Relaxed crystal structures

Al4Sb2Te3 (Imm2), relaxed in r2SCAN+rVV10:
{"group": "Imm2", "cell": {"a": 4.263, "b": 21.321, "c": 6.11}, "sites": [["Al", "4d", 0, 0.4049, 0.005], ["Al", "4d", 0, 0.1992, -0.0043], ["Sb", "4d", 0, 0.3026, 0.753], ["Te", "4d", 0, 0.0929, 0.7732], ["Te", "2b", 0, 0.5, 0.7503]]}

Al3SbTe2 (P3m1), relaxed in r2SCAN+rVV10:
{"group": "P3m1", "cell": {"a": 4.189, "c": 12.126}, "sites": [["Te", "1a", 0, 0, 0.1], ["Al", "1b", "1/3", "2/3", 0.1978], ["Sb", "1b", "1/3", "2/3", 0.4121], ["Al", "1c", "2/3", "1/3", 0.4969], ["Al", "1c", "2/3", "1/3", 0.7086], ["Te", "1b", "1/3", "2/3", 0.81]]}

Zn5Sb2Te4 (P42/mnm), relaxed in r2SCAN+rVV10:
{"group": "P4_2/mnm", "cell": {"a": 6.072, "c": 35.502}, "sites": [["Sb", "8j", 0.1658, 0.1658, 0.04], ["Zn", "8h", 0, 0.5, 0.0765], ["Te", "8j", 0.2387, 0.2387, 0.3787], ["Zn", "4e", 0, 0, 0.1612], ["Zn", "4e", 0, 0, 0.3326], ["Te", "8j", 0.2437, 0.2437, 0.2071], ["Zn", "4d", 0, 0.5, 0.25]]}

Be4Sb2Te3 (P-4m2), relaxed in r2SCAN:
{"group": "P-4m2", "cell": {"a": 8.073, "c": 13.626}, "sites": [["Te", "4h", 0.2576, 0.2576, 0], ["Be", "4j", 0.2556, 0, 0.0943], ["Be", "4k", 0.2551, 0.5, 0.1112], ["Te", "2e", 0, 0, 0.1886], ["Te", "2f", 0.5, 0.5, 0.2218], ["Te", "2g", 0, 0.5, 0.2127], ["Te", "2g", 0, 0.5, 0.799], ["Be", "4j", 0.2337, 0, 0.6967], ["Be", "4k", 0.2382, 0.5, 0.6827], ["Sb", "8l", 0.2429, 0.1778, 0.4015]]}

Be5Sb2Te4 (I41/amd), relaxed in r2SCAN:
{"group": "I4_1/amd", "origin": 1, "cell": {"a": 4.076, "c": 62.607}, "sites": [["Be", "4a", 0, 0, 0], ["Te", "8e", 0, 0, 0.2723], ["Be", "8e", 0, 0, 0.4555], ["Te", "8e", 0, 0, 0.1832], ["Be", "8e", 0, 0, 0.0893], ["Sb", "8e", 0, 0, 0.3598]]}

Be5Sb2Te4 (I41/amd), relaxed in r2SCAN+rVV10:
{"group": "I4_1/amd", "origin": 1, "cell": {"a": 4.061, "c": 62.341}, "sites": [["Be", "4a", 0, 0, 0], ["Te", "8e", 0, 0, 0.2723], ["Be", "8e", 0, 0, 0.4555], ["Te", "8e", 0, 0, 0.1832], ["Be", "8e", 0, 0, 0.0893], ["Sb", "8e", 0, 0, 0.3598]]}

Be4Sb2Te3 (I41/amd), relaxed in r2SCAN+rVV10:
{"group": "I4_1/amd", "origin": 1, "cell": {"a": 4.077, "c": 51.08}, "sites": [["Te", "4a", 0, 0, 0], ["Be", "8e", 0, 0, 0.2229], ["Te", "8e", 0, 0, 0.4458], ["Be", "8e", 0, 0, 0.3316], ["Sb", "8e", 0, 0, 0.1064]]}

Be5Sb2Te4 (I-4m2), relaxed in r2SCAN+rVV10:
{"group": "I-4m2", "cell": {"a": 4.057, "c": 62.385}, "sites": [["Be", "2a", 0, 0, 0], ["Sb", "4f", 0, 0.5, 0.0205], ["Sb", "4e", 0, 0, 0.4488], ["Be", "4f", 0, 0.5, 0.9283], ["Te", "4e", 0, 0, 0.0942], ["Be", "4f", 0, 0.5, 0.1165], ["Te", "4e", 0, 0, 0.3613], ["Be", "4f", 0, 0.5, 0.839], ["Te", "4e", 0, 0, 0.1832], ["Be", "4f", 0, 0.5, 0.2055], ["Te", "4e", 0, 0, 0.2723], ["Be", "2d", 0, 0.5, 0.75]]}

Be5Sb2Te4 (C2221), relaxed in r2SCAN+rVV10:
{"group": "C222_1", "cell": {"a": 5.684, "b": 33.151, "c": 5.587}, "sites": [["Sb", "8c", 0.1771, 0.0404, 0.0652], ["Be", "4b", 0, 0.5771, 0.25], ["Be", "4b", 0, 0.9197, 0.25], ["Te", "8c", 0.2615, 0.1224, 0.5066], ["Be", "4b", 0, 0.1634, 0.25], ["Be", "4b", 0, 0.3332, 0.25], ["Te", "8c", 0.2459, 0.2075, 0.0023], ["Be", "4b", 0, 0.7497, 0.25]]}

Be5Sb2Te4 (Pnma), relaxed in r2SCAN+rVV10:
{"group": "Pnma", "cell": {"a": 44.489, "b": 4.049, "c": 5.706}, "sites": [["Sb", "4c", 0.0037, 0.25, 0.1658], ["Be", "4c", 0.0509, 0.25, 0.3882], ["Sb", "4c", 0.0524, 0.75, 0.613], ["Be", "4c", 0.094, 0.75, 0.8915], ["Te", "4c", 0.0947, 0.25, 0.1335], ["Be", "4c", 0.1388, 0.25, 0.3895], ["Te", "4c", 0.1387, 0.75, 0.6363], ["Be", "4c", 0.1832, 0.75, 0.889], ["Te", "4c", 0.1832, 0.25, 0.1365], ["Be", "4c", 0.2278, 0.25, 0.3887], ["Te", "4c", 0.2277, 0.75, 0.6364]]}
